Relaxed point defects in ZnAlPS (Pmn21)

Each is one defect in a periodic cell, named by the atoms that it adds and removes. Nearby atoms may have rearranged, and its site needn't be the most stable one. Unless it was free, the lattice is the bulk crystal's, which may come from another functional.

Zn in place of one S atom (Al12P12S11Zn13, charge -2), loosely relaxed in r2SCAN+rVV10:
48
Lattice="3.8355 -7.6394 5.4196 3.8355 -7.6394 -5.4196 7.671 7.6394 0" pbc="T T T"
P 9.577 -2.903 -4.159
S 9.616 0.982 -4.011
S 5.627 -6.626 -3.861
Zn 9.609 -1.034 -2.76
Al 9.591 2.967 -2.786
Zn 5.646 -8.666 -2.653
Al 9.617 -4.732 -2.707
Al 5.692 -4.634 -2.713
Zn 5.813 -1.019 -2.692
Zn 3.877 -0.263 -1.686
P 7.658 -4.749 -1.421
P 11.565 -4.721 -1.441
P 3.779 -4.39 -1.394
P 7.667 2.854 -1.439
S 11.536 -8.715 -1.271
S 7.65 -8.569 -1.332
S 7.803 -0.942 -1.299
S 11.444 -0.853 -1.269
Al 11.518 -10.779 -0.116
Al 7.678 -10.491 -0.052
Zn 11.588 -6.602 -0.083
Zn 3.799 -6.328 -0.08
Al 11.481 -2.829 -0.054
Al 3.803 -2.223 -0.109
Al 7.664 4.776 -0.069
Zn 7.682 -14.248 -0.032
Zn 7.652 -6.601 -0.003
Al 7.66 -2.853 -0.031
Zn 7.68 1.025 -0.011
Zn 3.857 0.459 0.53
P 5.72 -10.452 1.233
P 9.647 -10.48 1.22
S 9.692 -6.688 1.231
S 5.657 -6.676 1.263
P 5.738 -2.854 1.289
P 9.574 -2.914 1.311
P 1.909 -2.782 1.267
S 9.598 0.987 1.395
S 5.904 0.947 1.574
Al 9.576 -4.886 2.635
Al 5.785 -4.828 2.611
Al 9.625 2.949 2.613
Zn 9.533 -1.041 2.672
Zn 5.75 -8.697 2.807
Zn 5.809 -1.098 2.777
P 7.678 -5.228 4.006
P 3.861 -4.76 3.98
S 11.377 -0.941 4.1

Zn in place of one S atom (Al12P12S11Zn13, charge -4), loosely relaxed in r2SCAN+rVV10:
48
Lattice="3.8355 -7.6394 5.4196 3.8355 -7.6394 -5.4196 7.671 7.6394 0" pbc="T T T"
P 9.591 -2.857 -4.15
S 9.586 0.943 -4.047
S 5.648 -6.656 -3.909
Al 9.619 2.876 -2.773
Zn 5.711 -8.702 -2.718
Al 5.656 -4.702 -2.723
Al 9.589 -4.709 -2.72
Zn 9.629 -1.021 -2.722
Zn 5.6 -1.535 -2.271
P 11.546 -4.709 -1.455
P 7.637 -4.724 -1.418
P 3.766 -4.614 -1.377
P 7.672 2.874 -1.433
S 7.66 -8.551 -1.31
S 11.512 -8.571 -1.277
S 7.806 -0.92 -1.278
S 11.509 -0.931 -1.279
Al 3.853 -2.155 -0.449
Al 11.528 -10.598 -0.13
Zn 3.819 -6.475 -0.078
Zn 7.682 -14.24 -0.031
Al 7.679 -10.493 -0.046
Zn 7.628 -6.557 0.048
Zn 11.479 -6.532 -0.031
Al 11.496 -2.863 -0.044
Al 7.632 -2.828 -0.002
Zn 7.674 1.05 0.006
Al 7.709 4.79 -0.037
Zn 3.84 0.417 0.313
P 5.732 -10.528 1.246
P 9.633 -10.524 1.219
P 2.007 -2.802 1.198
S 9.62 -6.671 1.321
S 5.66 -6.637 1.323
P 9.583 -2.87 1.31
P 5.693 -2.825 1.269
S 9.587 0.993 1.41
S 5.857 0.996 1.535
Al 5.794 -4.745 2.608
Al 9.624 2.985 2.598
Al 9.563 -4.819 2.651
Zn 5.788 -1.059 2.727
Zn 9.547 -1.008 2.701
Zn 5.959 -9.086 3.103
Zn 7.73 -7.573 3.409
P 7.691 -4.936 4.032
P 3.853 -4.747 3.974
S 11.416 -0.942 4.104

Zn in place of one S atom (Al12P12S11Zn13, charge +3, atomic moments summing to 0.5 μB), relaxed in r2SCAN+rVV10:
48
Lattice="3.8355 -7.6394 5.4196 3.8355 -7.6394 -5.4196 7.671 7.6394 0" pbc="T T T"
P 9.603 -2.871 -4.109
S 5.745 -6.713 -4.005
S 9.594 0.917 -3.991
Zn 6.111 -1.071 -2.851
Zn 5.773 -8.659 -2.669
Al 5.771 -4.788 -2.731
Al 9.611 -4.768 -2.74
Zn 9.639 -1.045 -2.688
Al 9.571 2.843 -2.741
P 3.842 -4.833 -1.427
P 7.685 -4.763 -1.429
P 11.5 -4.805 -1.378
P 7.683 2.847 -1.391
S 7.669 -8.573 -1.296
S 11.481 -8.626 -1.297
S 11.539 -0.966 -1.288
S 7.729 -0.929 -1.271
Al 7.659 -10.492 -0.056
Zn 7.665 -6.606 -0.084
Al 7.699 -2.884 -0.056
Al 7.661 4.753 -0.051
Zn 7.656 -14.226 0.033
Al 11.519 -10.503 0.018
Zn 3.716 -6.675 -0.022
Zn 11.62 -6.668 -0.037
Al 11.507 -2.89 -0.03
Zn 7.68 1.036 0.032
Al 3.825 -3.218 0.184
Zn 3.839 1.237 0.237
P 5.771 -10.531 1.311
P 9.565 -10.544 1.295
P 1.886 -2.838 1.319
P 5.78 -2.798 1.286
P 9.593 -2.818 1.304
S 5.797 -6.67 1.441
S 9.548 -6.682 1.431
S 5.771 0.931 1.416
S 9.576 0.948 1.437
Zn 5.384 -8.701 2.569
Al 5.691 -4.686 2.674
Al 9.663 -4.695 2.655
Zn 9.55 -1.009 2.741
Al 9.573 2.875 2.695
Zn 5.723 -1.003 2.755
Zn 7.683 -7.141 3.049
P 3.82 -4.769 4.028
P 7.673 -4.796 3.957
S 11.458 -0.92 4.167

Zn in place of one S atom (Al12P12S11Zn13, charge -1, atomic moments summing to 0.5 μB), loosely relaxed in r2SCAN+rVV10:
48
Lattice="3.8355 -7.6394 5.4196 3.8355 -7.6394 -5.4196 7.671 7.6394 0" pbc="T T T"
P 9.595 -2.882 -4.158
S 9.616 0.99 -3.998
S 5.608 -6.634 -3.838
Zn 5.779 -1.012 -2.866
Al 9.594 2.966 -2.764
Al 9.615 -4.732 -2.725
Al 5.697 -4.639 -2.697
Zn 9.57 -1.022 -2.747
Zn 5.63 -8.656 -2.612
Zn 3.883 -0.321 -1.658
P 7.666 -4.73 -1.427
P 11.55 -4.737 -1.435
P 3.787 -4.402 -1.37
P 7.662 2.864 -1.436
S 11.585 -8.701 -1.257
S 7.662 -8.569 -1.329
S 7.692 -0.937 -1.336
S 11.41 -0.863 -1.249
Al 11.543 -10.765 -0.109
Al 7.676 -10.511 -0.089
Zn 11.606 -6.604 -0.071
Zn 3.762 -6.361 -0.084
Al 7.684 4.784 -0.069
Zn 7.674 -14.244 -0.012
Zn 7.677 -6.591 -0.033
Al 7.658 -2.838 -0.038
Al 11.469 -2.844 -0.048
Al 3.832 -2.336 0.041
Zn 7.667 1.023 -0.022
Zn 3.8 0.461 0.552
P 5.735 -10.473 1.219
P 9.634 -10.522 1.189
S 9.688 -6.669 1.232
S 5.672 -6.646 1.234
P 9.568 -2.888 1.317
P 1.891 -2.785 1.321
P 5.779 -2.844 1.349
S 9.581 0.97 1.388
S 5.871 0.943 1.544
Zn 5.742 -8.612 2.593
Al 9.572 -4.859 2.638
Al 5.79 -4.831 2.635
Al 9.608 2.918 2.622
Zn 9.597 -1.025 2.696
Zn 5.847 -1.057 2.807
P 7.68 -5.214 4.023
P 3.852 -4.784 3.966
S 11.503 -0.927 4.087

Zn in place of one P atom (Al12P11S12Zn13, charge +3), relaxed in r2SCAN+rVV10:
48
Lattice="3.8355 -7.6394 5.4196 3.8355 -7.6394 -5.4196 7.671 7.6394 0" pbc="T T T"
P 9.583 -2.867 -4.116
S 5.74 -6.737 -4.025
S 9.607 0.908 -4.024
Al 6.102 -4.778 -3.005
Al 9.274 2.86 -2.996
Al 9.606 -4.78 -2.761
Zn 5.793 -8.667 -2.668
Zn 9.56 -1.051 -2.697
Zn 5.801 -0.995 -2.685
P 7.687 -4.806 -1.363
P 11.505 -4.797 -1.4
P 7.664 2.85 -1.377
S 7.691 -8.596 -1.311
S 11.51 -8.578 -1.306
Zn 3.794 -4.744 -1.26
S 3.832 -0.9 -1.339
S 7.684 -0.932 -1.306
S 11.526 -0.938 -1.333
Al 7.685 -10.531 -0.077
Al 11.502 -2.895 -0.056
Al 7.712 -2.848 -0.07
Al 7.633 4.801 -0.068
Zn 7.661 -14.248 -0.018
Al 11.519 -10.496 -0.05
Zn 7.723 -6.668 0.013
Zn 11.479 -6.636 -0.004
Zn 7.623 0.996 0.01
Zn 3.861 1.075 -0.01
Zn 3.83 -7.044 0.335
Al 3.844 -2.434 0.272
P 5.785 -10.458 1.292
P 9.572 -10.457 1.304
P 1.869 -2.876 1.302
P 5.815 -2.878 1.302
P 9.604 -2.846 1.296
S 5.794 -6.691 1.405
S 9.6 -6.699 1.423
S 5.736 0.924 1.411
S 9.544 0.956 1.406
Al 5.749 -4.771 2.691
Al 9.576 -4.758 2.65
Zn 5.778 -1.012 2.743
Zn 9.567 -1.039 2.734
Al 9.591 2.867 2.7
Zn 5.707 -8.662 2.756
P 3.838 -4.788 4.002
P 7.675 -4.753 3.998
S 11.487 -0.923 4.11

Zn in place of one P atom (Al12P11S12Zn13, charge -1, atomic moments summing to 0.9 μB), relaxed in r2SCAN+rVV10:
48
Lattice="3.8355 -7.6394 5.4196 3.8355 -7.6394 -5.4196 7.671 7.6394 0" pbc="T T T"
S 5.796 -6.765 -4.102
P 9.611 -2.873 -4.142
Al 5.683 -4.798 -2.894
Al 9.655 2.836 -2.897
Al 9.572 -4.776 -2.767
Zn 5.678 -8.633 -2.657
Zn 5.726 -1.082 -2.702
Zn 9.608 -1.037 -2.705
P 7.618 -4.804 -1.478
P 7.73 2.824 -1.48
Zn 3.84 -4.862 -1.408
P 11.472 -4.779 -1.399
S 7.66 -8.569 -1.33
S 11.503 -8.599 -1.305
S 3.867 -1.039 -1.252
S 7.667 -0.973 -1.324
S 11.464 -0.858 -1.257
Al 7.674 -10.516 -0.093
Al 11.528 -10.528 -0.064
Al 7.646 -2.918 -0.077
Al 11.483 -2.833 -0.083
Al 7.702 4.707 -0.065
Zn 7.685 -14.304 -0.023
Zn 7.637 -6.602 -0.008
Zn 11.462 -6.63 -0.007
Zn 3.878 0.966 -0.033
Zn 7.69 1.014 -0.026
Al 3.824 -2.995 0.08
Zn 3.817 -6.472 0.26
P 5.744 -10.495 1.222
P 9.604 -10.493 1.223
S 13.398 -6.767 1.311
P 5.789 -2.876 1.343
P 9.572 -2.888 1.269
S 9.565 -6.732 1.406
P 1.878 -2.848 1.369
S 5.775 0.926 1.396
S 5.825 -6.759 1.504
S 9.509 0.888 1.499
Al 9.613 -4.79 2.645
Al 5.791 -4.793 2.687
Zn 9.569 -1.094 2.737
Zn 5.755 -1.026 2.723
Al 9.556 2.854 2.687
Zn 5.823 -8.755 2.754
P 3.837 -4.811 3.988
P 7.714 -4.807 4.01
S 11.525 -1.002 4.091

Zn in place of one P atom (Al12P11S12Zn13, charge -3), relaxed in r2SCAN+rVV10:
48
Lattice="3.8355 -7.6394 5.4196 3.8355 -7.6394 -5.4196 7.671 7.6394 0" pbc="T T T"
P 9.603 -2.881 -4.161
S 5.824 -6.761 -4.063
Al 9.628 -4.766 -2.762
Zn 5.657 -8.666 -2.664
Al 5.705 -4.814 -2.713
Zn 5.718 -1.101 -2.708
Zn 9.592 -1.035 -2.735
Al 9.622 2.815 -2.749
Zn 3.818 -4.77 -1.48
P 7.625 2.815 -1.454
P 7.727 -4.799 -1.449
P 11.532 -4.8 -1.428
S 7.65 -8.605 -1.291
S 11.517 -8.6 -1.323
S 7.666 -0.981 -1.319
S 11.428 -0.951 -1.287
S 3.891 -0.901 -1.268
Al 11.499 -10.516 -0.068
Al 3.838 -2.969 -0.103
Al 7.638 -2.919 -0.05
Al 11.485 -2.872 -0.091
Al 7.723 4.7 -0.054
Al 7.663 -10.557 -0.019
Zn 7.634 -6.609 0.002
Zn 11.464 -6.637 -0.028
Zn 3.852 -6.439 0.029
Zn 3.858 1.039 -0.019
Zn 7.698 1.009 0.001
Zn 7.689 -14.287 0.057
P 5.703 -10.538 1.253
P 9.62 -10.54 1.261
S 13.349 -6.766 1.311
P 5.752 -2.858 1.326
P 9.574 -2.888 1.281
P 1.932 -2.843 1.337
S 9.576 -6.728 1.404
S 5.766 0.93 1.415
S 5.819 -6.774 1.492
S 9.547 0.887 1.473
Al 5.746 -4.791 2.644
Al 9.607 2.858 2.643
Al 9.558 -4.788 2.658
Zn 9.604 -1.065 2.727
Zn 5.742 -1.046 2.733
Zn 5.847 -8.768 2.752
P 3.838 -4.826 4.009
P 7.648 -4.768 3.988
S 11.541 -0.991 4.121

Zn in place of one P atom (Al12P11S12Zn13, charge +2, atomic moments summing to 0.4 μB), loosely relaxed in r2SCAN+rVV10:
48
Lattice="3.8355 -7.6394 5.4196 3.8355 -7.6394 -5.4196 7.671 7.6394 0" pbc="T T T"
S 5.781 -6.777 -4.108
P 9.591 -2.876 -4.127
S 9.613 0.889 -4.064
Al 5.873 -4.795 -3.025
Al 9.416 2.849 -3
Al 9.558 -4.793 -2.775
Zn 5.755 -8.633 -2.669
Zn 5.775 -1.061 -2.7
Zn 9.585 -1.051 -2.701
P 7.599 -4.822 -1.434
P 11.457 -4.791 -1.39
P 7.73 2.829 -1.422
S 7.677 -8.583 -1.337
S 11.499 -8.595 -1.313
Zn 3.923 -4.874 -1.319
S 3.834 -1.053 -1.312
S 7.679 -0.963 -1.324
S 11.511 -0.853 -1.291
Al 7.694 -10.525 -0.116
Al 11.536 -10.529 -0.075
Al 7.681 -2.896 -0.094
Al 11.487 -2.861 -0.07
Al 7.652 4.757 -0.067
Zn 7.685 -14.289 -0.049
Zn 7.698 -6.65 -0.009
Zn 11.467 -6.643 -0.005
Zn 3.893 0.977 -0.041
Zn 7.649 0.984 -0.014
Zn 3.79 -6.835 0.347
Al 3.806 -2.692 0.256
P 5.786 -10.47 1.243
P 9.597 -10.464 1.223
P 5.816 -2.901 1.323
P 9.585 -2.876 1.274
S 5.803 -6.728 1.435
S 9.584 -6.738 1.415
P 1.829 -2.867 1.368
S 5.76 0.909 1.393
S 9.494 0.916 1.469
Al 9.613 -4.79 2.628
Zn 5.733 -8.707 2.749
Al 5.781 -4.801 2.697
Zn 9.547 -1.083 2.733
Zn 5.765 -1.023 2.724
Al 9.55 2.85 2.714
P 3.836 -4.808 3.983
P 7.72 -4.813 3.996
S 11.49 -0.975 4.087

Zn in place of one P atom (Al12P11S12Zn13, charge -2, atomic moments summing to 0.5 μB), relaxed in r2SCAN+rVV10:
48
Lattice="3.8355 -7.6394 5.4196 3.8355 -7.6394 -5.4196 7.671 7.6394 0" pbc="T T T"
S 5.841 -6.793 -4.107
P 9.593 -2.853 -4.132
Al 5.791 -4.866 -2.792
Al 9.629 -4.771 -2.777
Al 9.549 2.914 -2.787
Zn 5.673 -8.655 -2.663
Zn 5.731 -1.118 -2.708
Zn 9.609 -0.997 -2.716
Zn 3.839 -4.876 -1.591
P 7.738 -4.811 -1.452
P 11.503 -4.771 -1.402
P 7.612 2.833 -1.447
S 7.661 -8.602 -1.309
S 11.501 -8.601 -1.329
S 3.879 -1.074 -1.266
S 7.668 -0.977 -1.321
S 11.456 -0.824 -1.276
Al 11.512 -10.523 -0.064
Al 7.642 -2.919 -0.068
Al 11.465 -2.796 -0.113
Zn 3.881 0.928 -0.067
Al 7.677 4.719 -0.052
Zn 7.679 -14.274 0.043
Al 7.666 -10.546 -0.036
Zn 7.656 -6.621 -0.005
Zn 11.467 -6.628 -0.013
Al 3.777 -3.138 -0.009
Zn 7.699 1.006 -0.016
Zn 3.902 -6.273 0.23
P 5.693 -10.479 1.217
P 9.618 -10.552 1.253
S 13.362 -6.72 1.334
P 5.747 -2.899 1.306
P 9.566 -2.874 1.275
S 9.574 -6.745 1.413
P 1.88 -2.867 1.353
S 5.776 0.921 1.396
S 5.852 -6.756 1.517
S 9.545 0.907 1.471
Al 9.56 -4.789 2.638
Al 5.779 -4.787 2.688
Zn 5.738 -1.056 2.7
Zn 9.591 -1.06 2.726
Al 9.573 2.853 2.684
Zn 5.824 -8.755 2.762
P 3.836 -4.815 4.004
P 7.683 -4.807 4.017
S 11.525 -0.978 4.119

Al in place of one S atom (Al13P12S11Zn12, charge +1), relaxed in r2SCAN+rVV10:
48
Lattice="3.8355 -7.6394 5.4196 3.8355 -7.6394 -5.4196 7.671 7.6394 0" pbc="T T T"
P 9.527 -2.882 -4.099
S 5.73 -6.679 -3.987
S 9.629 0.891 -4.046
Zn 5.908 -0.875 -2.796
Al 9.608 2.795 -2.78
Zn 5.755 -8.665 -2.667
Al 9.604 -4.755 -2.716
Al 5.728 -4.72 -2.728
Zn 9.633 -1.038 -2.695
S 11.482 -8.62 -1.351
P 3.831 -4.817 -1.382
P 7.658 -4.76 -1.429
P 11.547 -4.737 -1.427
P 7.687 2.869 -1.418
S 7.666 -8.571 -1.295
S 7.724 -0.899 -1.326
S 11.532 -0.938 -1.262
Al 3.61 -2.779 -0.187
Zn 11.645 -6.609 -0.112
Al 7.629 -2.84 -0.087
Zn 7.687 -14.249 -0.036
Al 7.654 -10.491 -0.019
Al 11.471 -10.5 -0.031
Zn 7.705 -6.584 -0.033
Al 11.507 -2.868 0.001
Zn 7.713 1.048 0
Al 7.59 4.749 0.004
Zn 3.826 -6.653 0.051
Zn 3.833 1.321 0.285
P 5.629 -2.772 1.141
S 9.737 -6.589 1.22
P 9.57 -10.451 1.315
P 1.843 -2.839 1.329
P 9.543 -2.841 1.27
P 5.757 -10.518 1.353
S 9.607 0.948 1.437
S 5.784 0.952 1.414
S 5.927 -6.767 1.564
Al 9.66 -4.754 2.601
Al 5.692 -4.682 2.56
Zn 5.71 -1.058 2.702
Zn 9.572 -1.045 2.704
Al 9.613 2.9 2.664
Al 7.579 -7.519 3.219
Zn 5.83 -9.356 3.4
P 7.656 -4.824 3.918
P 3.856 -4.747 4.002
S 11.412 -0.971 4.158

Al in place of one S atom (Al13P12S11Zn12, charge +3), relaxed in r2SCAN+rVV10:
48
Lattice="3.8355 -7.6394 5.4196 3.8355 -7.6394 -5.4196 7.671 7.6394 0" pbc="T T T"
P 9.576 -2.828 -4.082
S 5.749 -6.714 -4.005
S 9.592 0.936 -3.994
Zn 6.111 -0.913 -2.813
Zn 5.772 -8.648 -2.65
Al 5.809 -4.84 -2.705
Al 9.616 -4.737 -2.718
Zn 9.632 -1.004 -2.663
Al 9.52 2.8 -2.722
Al 3.833 -2.447 -2.496
P 3.832 -4.753 -1.408
P 7.697 -4.762 -1.382
P 11.522 -4.737 -1.363
P 7.656 2.876 -1.364
S 7.675 -8.54 -1.275
S 11.481 -8.527 -1.263
S 11.54 -0.887 -1.262
S 7.732 -0.914 -1.24
Al 7.662 -10.494 -0.137
Al 11.557 -10.452 -0.055
Zn 7.652 -14.216 0.041
Zn 7.69 -6.592 0.027
Zn 11.516 -6.563 0.04
Al 7.69 -2.865 -0.016
Al 11.447 -2.817 -0.039
Al 7.65 4.787 -0.018
Zn 3.81 -6.637 0.107
Al 3.827 -2.891 0.109
Zn 7.665 1.062 0.058
Zn 3.856 1.331 0.242
P 5.796 -10.499 1.348
P 9.539 -10.509 1.347
P 1.886 -2.811 1.331
P 5.777 -2.803 1.321
S 5.773 -6.648 1.416
S 9.584 -6.646 1.434
P 9.591 -2.813 1.35
S 5.763 0.951 1.449
S 9.572 0.979 1.436
Zn 5.476 -8.55 2.655
Al 5.73 -4.719 2.687
Al 9.599 -4.722 2.706
Al 9.575 2.909 2.684
Zn 5.747 -0.997 2.768
Zn 9.543 -0.975 2.756
P 3.823 -4.78 4.013
P 7.649 -4.746 4.019
S 11.464 -0.905 4.17

Al in place of one S atom (Al13P12S11Zn12, charge +5), loosely relaxed in r2SCAN+rVV10:
48
Lattice="3.8355 -7.6394 5.4196 3.8355 -7.6394 -5.4196 7.671 7.6394 0" pbc="T T T"
P 9.589 -2.809 -4.058
S 5.756 -6.714 -4.007
S 9.587 0.95 -4.003
Zn 6.257 -0.906 -2.905
Al 3.849 -2.876 -2.794
Al 5.892 -4.882 -2.693
Al 9.637 -4.725 -2.707
Zn 9.629 -0.975 -2.663
Al 9.436 2.778 -2.721
Zn 5.786 -8.628 -2.644
P 7.733 -4.754 -1.356
P 3.83 -4.743 -1.424
S 7.672 -8.5 -1.285
S 11.464 -8.496 -1.259
P 11.532 -4.715 -1.327
S 11.541 -0.842 -1.279
P 7.629 2.889 -1.345
S 7.743 -0.9 -1.231
Al 7.671 -10.458 -0.216
Al 11.651 -10.432 -0.115
Al 11.361 -2.774 -0.083
Zn 7.694 -6.585 0.035
Al 7.709 -2.852 -0.019
Al 7.63 4.802 -0.029
Zn 7.656 -14.187 0.053
Zn 11.492 -6.558 0.056
Zn 7.658 1.07 0.057
Zn 3.789 -6.693 0.168
Zn 3.886 1.404 0.311
Al 3.832 -3.197 0.375
P 5.791 -10.47 1.341
P 9.569 -10.519 1.323
P 1.845 -2.795 1.349
S 5.768 -6.613 1.403
S 9.566 -6.646 1.445
P 5.817 -2.79 1.35
P 9.585 -2.781 1.38
S 9.557 1.005 1.444
S 5.793 0.97 1.47
Zn 5.271 -8.511 2.534
Al 5.752 -4.711 2.724
Al 9.602 -4.715 2.7
Al 9.561 2.916 2.714
Zn 5.734 -0.966 2.775
Zn 9.514 -0.94 2.774
P 3.826 -4.773 4.011
P 7.666 -4.744 4.03
S 11.44 -0.878 4.188

Al in place of one S atom (Al13P12S11Zn12, charge -1), loosely relaxed in r2SCAN+rVV10:
48
Lattice="3.8355 -7.6394 5.4196 3.8355 -7.6394 -5.4196 7.671 7.6394 0" pbc="T T T"
P 9.591 -2.901 -4.158
S 9.618 0.993 -4.004
S 5.623 -6.641 -3.855
Zn 9.607 -1.027 -2.766
Al 9.583 2.981 -2.787
Al 9.617 -4.736 -2.713
Al 5.706 -4.639 -2.714
Zn 5.868 -0.999 -2.741
Zn 5.642 -8.667 -2.619
Al 3.864 -0.265 -1.713
P 7.663 -4.748 -1.427
P 11.558 -4.731 -1.442
P 3.785 -4.403 -1.402
P 7.667 2.852 -1.437
S 11.555 -8.722 -1.26
S 7.656 -8.57 -1.329
S 7.787 -0.943 -1.31
S 11.429 -0.858 -1.266
Al 11.53 -10.77 -0.092
Al 7.67 -10.491 -0.052
Zn 11.608 -6.606 -0.087
Zn 3.755 -6.348 -0.101
Al 11.479 -2.836 -0.057
Al 7.668 4.776 -0.079
Zn 7.669 -14.248 -0.026
Zn 7.662 -6.599 -0.021
Al 7.673 -2.856 -0.042
Al 3.836 -2.367 0.015
Zn 7.68 1.021 -0.016
Zn 3.837 0.5 0.566
P 9.641 -10.485 1.218
P 5.715 -10.432 1.238
S 9.7 -6.68 1.217
S 5.639 -6.644 1.218
P 9.574 -2.904 1.309
P 1.893 -2.781 1.297
P 5.779 -2.848 1.331
S 9.587 0.982 1.394
S 5.886 0.933 1.562
Al 9.596 -4.875 2.618
Al 5.765 -4.841 2.614
Al 9.619 2.933 2.624
Zn 5.672 -8.603 2.715
Zn 9.542 -1.037 2.673
Zn 5.823 -1.079 2.809
P 7.683 -5.244 3.992
P 3.857 -4.764 3.985
S 11.396 -0.934 4.098

Al in place of one S atom (Al13P12S11Zn12, charge -3), relaxed in r2SCAN+rVV10:
48
Lattice="3.8355 -7.6394 5.4196 3.8355 -7.6394 -5.4196 7.671 7.6394 0" pbc="T T T"
P 9.601 -2.829 -4.151
S 9.585 0.966 -4.036
S 5.699 -6.611 -3.938
Zn 5.772 -8.646 -2.757
Al 9.596 2.918 -2.785
Al 5.697 -4.683 -2.735
Al 9.594 -4.709 -2.75
Zn 5.679 -1.06 -2.65
Zn 9.638 -1.008 -2.713
P 3.786 -4.773 -1.409
P 7.657 -4.739 -1.427
P 11.511 -4.738 -1.436
P 7.678 2.875 -1.435
S 7.672 -8.552 -1.318
S 11.468 -8.521 -1.312
S 7.791 -0.93 -1.306
S 11.546 -0.946 -1.317
Al 3.818 -0.748 -1.305
Al 7.683 -10.499 -0.052
Al 11.52 -10.483 -0.099
Al 11.504 -2.869 -0.07
Al 3.849 -2.815 -0.086
Al 7.698 4.795 -0.065
Zn 7.696 -14.263 -0.015
Zn 3.808 -6.586 -0.038
Zn 7.668 -6.573 0.022
Zn 11.493 -6.543 -0.019
Al 7.655 -2.842 -0.038
Zn 7.656 1.031 -0.018
Zn 3.842 1.074 0.102
P 5.728 -10.496 1.231
P 9.628 -10.485 1.236
S 5.694 -6.65 1.315
S 9.634 -6.657 1.337
P 1.918 -2.876 1.305
P 5.773 -2.908 1.333
P 9.59 -2.862 1.285
S 9.58 0.959 1.4
S 5.82 1.013 1.48
Zn 5.816 -8.682 2.733
Al 5.812 -4.804 2.679
Al 9.583 -4.785 2.651
Zn 5.74 -1.025 2.67
Zn 9.521 -1.03 2.711
Al 9.591 2.897 2.66
P 3.854 -4.774 3.992
P 7.717 -4.739 4.033
S 11.399 -0.938 4.086

Al in place of one S atom (Al13P12S11Zn12, charge +4, atomic moments summing to 0.4 μB), relaxed in r2SCAN+rVV10:
48
Lattice="3.8355 -7.6394 5.4196 3.8355 -7.6394 -5.4196 7.671 7.6394 0" pbc="T T T"
P 9.583 -2.82 -4.071
S 5.758 -6.713 -4.016
S 9.587 0.941 -4
Zn 6.185 -0.915 -2.865
Zn 5.781 -8.633 -2.65
Al 5.85 -4.862 -2.707
Al 9.627 -4.727 -2.709
Zn 9.634 -0.992 -2.664
Al 9.48 2.787 -2.724
Al 3.841 -2.645 -2.598
P 3.832 -4.771 -1.429
P 7.711 -4.757 -1.372
P 7.645 2.882 -1.355
S 7.671 -8.521 -1.277
S 11.467 -8.512 -1.259
P 11.531 -4.728 -1.348
S 11.544 -0.872 -1.269
S 7.738 -0.903 -1.239
Al 7.669 -10.474 -0.165
Al 11.596 -10.44 -0.076
Al 11.411 -2.802 -0.056
Zn 7.652 -14.198 0.047
Zn 7.692 -6.586 0.029
Zn 11.498 -6.562 0.05
Al 7.707 -2.856 -0.021
Al 7.639 4.796 -0.025
Zn 3.795 -6.673 0.137
Zn 7.661 1.066 0.058
Al 3.834 -3.067 0.231
Zn 3.879 1.382 0.276
P 5.801 -10.488 1.35
P 9.546 -10.515 1.341
P 1.867 -2.801 1.337
P 5.804 -2.793 1.333
S 5.768 -6.63 1.406
S 9.572 -6.645 1.443
P 9.591 -2.794 1.367
S 9.564 0.99 1.441
S 5.779 0.965 1.462
Zn 5.352 -8.536 2.575
Al 5.738 -4.714 2.703
Al 9.602 -4.714 2.704
Al 9.574 2.912 2.697
Zn 5.735 -0.978 2.772
Zn 9.524 -0.956 2.768
P 3.826 -4.772 4.016
P 7.657 -4.736 4.02
S 11.45 -0.888 4.179

Al in place of one S atom (Al13P12S11Zn12, charge -2, atomic moments summing to 0.4 μB), relaxed in r2SCAN+rVV10:
48
Lattice="3.8355 -7.6394 5.4196 3.8355 -7.6394 -5.4196 7.671 7.6394 0" pbc="T T T"
P 9.593 -2.856 -4.156
S 9.604 0.982 -4.015
S 5.67 -6.628 -3.913
Al 9.588 2.952 -2.783
Zn 5.718 -8.643 -2.687
Al 5.706 -4.663 -2.73
Al 9.599 -4.727 -2.747
Zn 5.812 -1.005 -2.722
Zn 9.631 -1.015 -2.737
Al 3.847 -0.714 -1.507
P 7.662 -4.744 -1.428
P 11.525 -4.737 -1.449
P 3.789 -4.618 -1.406
P 7.672 2.869 -1.433
S 7.66 -8.557 -1.313
S 11.503 -8.587 -1.292
S 7.796 -0.932 -1.308
S 11.497 -0.913 -1.293
Al 11.528 -10.597 -0.121
Zn 3.777 -6.495 -0.081
Al 11.487 -2.864 -0.065
Al 7.682 4.79 -0.071
Zn 7.676 -14.248 -0.017
Al 7.68 -10.49 -0.04
Zn 7.662 -6.583 0.012
Zn 11.561 -6.563 -0.049
Al 7.665 -2.848 -0.042
Al 3.853 -2.671 0.022
Zn 7.668 1.032 -0.013
Zn 3.828 0.89 0.25
P 5.715 -10.467 1.23
P 9.648 -10.482 1.225
S 9.673 -6.661 1.278
S 5.662 -6.638 1.275
P 9.58 -2.879 1.3
P 1.895 -2.831 1.319
P 5.797 -2.882 1.362
S 9.582 0.967 1.398
S 5.834 0.968 1.497
Al 9.586 -4.824 2.643
Al 9.602 2.907 2.648
Zn 5.707 -8.624 2.705
Al 5.797 -4.824 2.671
Zn 5.766 -1.033 2.743
Zn 9.525 -1.027 2.693
P 7.707 -4.945 4.038
P 3.852 -4.762 3.994
S 11.393 -0.929 4.093
